Relaxed crystal structures

VW (Cmmm), relaxed in r2SCAN+rVV10:
{"group": "Cmmm", "cell": {"a": 3.074, "b": 4.428, "c": 4.257}, "sites": [["V", "2a", 0, 0, 0], ["W", "2c", 0.5, 0, 0.5]]}

VPt (Pmma), relaxed in r2SCAN+rVV10:
{"group": "Pmma", "cell": {"a": 4.439, "b": 2.689, "c": 4.754}, "sites": [["V", "2e", 0.25, 0, 0.3279], ["Pt", "2f", 0.25, 0.5, 0.8236]]}

VPt (Pmma), no spin, relaxed in r2SCAN+rVV10:
{"group": "Pmma", "cell": {"a": 4.366, "b": 2.673, "c": 4.759}, "sites": [["V", "2e", 0.25, 0, 0.3299], ["Pt", "2f", 0.25, 0.5, 0.82]]}

VIr (Cmmm), relaxed in r2SCAN+rVV10:
{"group": "Cmmm", "cell": {"a": 5.729, "b": 6.707, "c": 2.803}, "sites": [["V", "4g", 0.297, 0, 0], ["Ir", "4j", 0, 0.2165, 0.5]]}

VB (Cmcm), relaxed in r2SCAN+rVV10:
{"group": "Cmcm", "cell": {"a": 3.025, "b": 7.993, "c": 2.954}, "sites": [["V", "4c", 0, 0.1477, 0.25], ["B", "4c", 0, 0.4371, 0.25]]}

TiB (Cmcm), no spin, relaxed in r2SCAN+rVV10:
{"group": "Cmcm", "cell": {"a": 3.273, "b": 8.455, "c": 3.045}, "sites": [["Ti", "4c", 0, 0.144, 0.25], ["B", "4c", 0, 0.4413, 0.25]]}

VRu (Pm-3m), relaxed in r2SCAN+rVV10:
{"group": "Pm-3m", "cell": {"a": 2.988}, "sites": [["V", "1a", 0, 0, 0], ["Ru", "1b", 0.5, 0.5, 0.5]]}

VRu (Pm-3m), no spin, relaxed in r2SCAN+rVV10:
{"group": "Pm-3m", "cell": {"a": 2.979}, "sites": [["V", "1a", 0, 0, 0], ["Ru", "1b", 0.5, 0.5, 0.5]]}

TaV (Cmmm), relaxed in r2SCAN+rVV10:
{"group": "Cmmm", "cell": {"a": 3.198, "b": 4.55, "c": 4.398}, "sites": [["V", "2a", 0, 0, 0], ["Ta", "2c", 0.5, 0, 0.5]]}

VPt (P4/mmm), relaxed in r2SCAN+rVV10:
{"group": "P4/mmm", "cell": {"a": 2.691, "c": 3.869}, "sites": [["V", "1a", 0, 0, 0], ["Pt", "1d", 0.5, 0.5, 0.5]]}

TaV (R-3m), relaxed in r2SCAN+rVV10:
{"group": "R-3m", "cell": {"a": 4.987, "c": 43.644}, "sites": [["V", "9e", 0.5, 0, 0], ["V", "18h", 0.5011, 0.4989, 0.1191], ["V", "3b", 0, 0, 0.5], ["Ta", "6c", 0, 0, 0.0309], ["Ta", "6c", 0, 0, 0.0894], ["Ta", "6c", 0, 0, 0.1553], ["Ta", "6c", 0, 0, 0.2735], ["Ta", "6c", 0, 0, 0.3929]]}

VRh (Cmmm), relaxed in r2SCAN+rVV10:
{"group": "Cmmm", "cell": {"a": 5.726, "b": 6.68, "c": 2.783}, "sites": [["V", "4g", 0.2947, 0, 0], ["Rh", "4j", 0, 0.2162, 0.5]]}
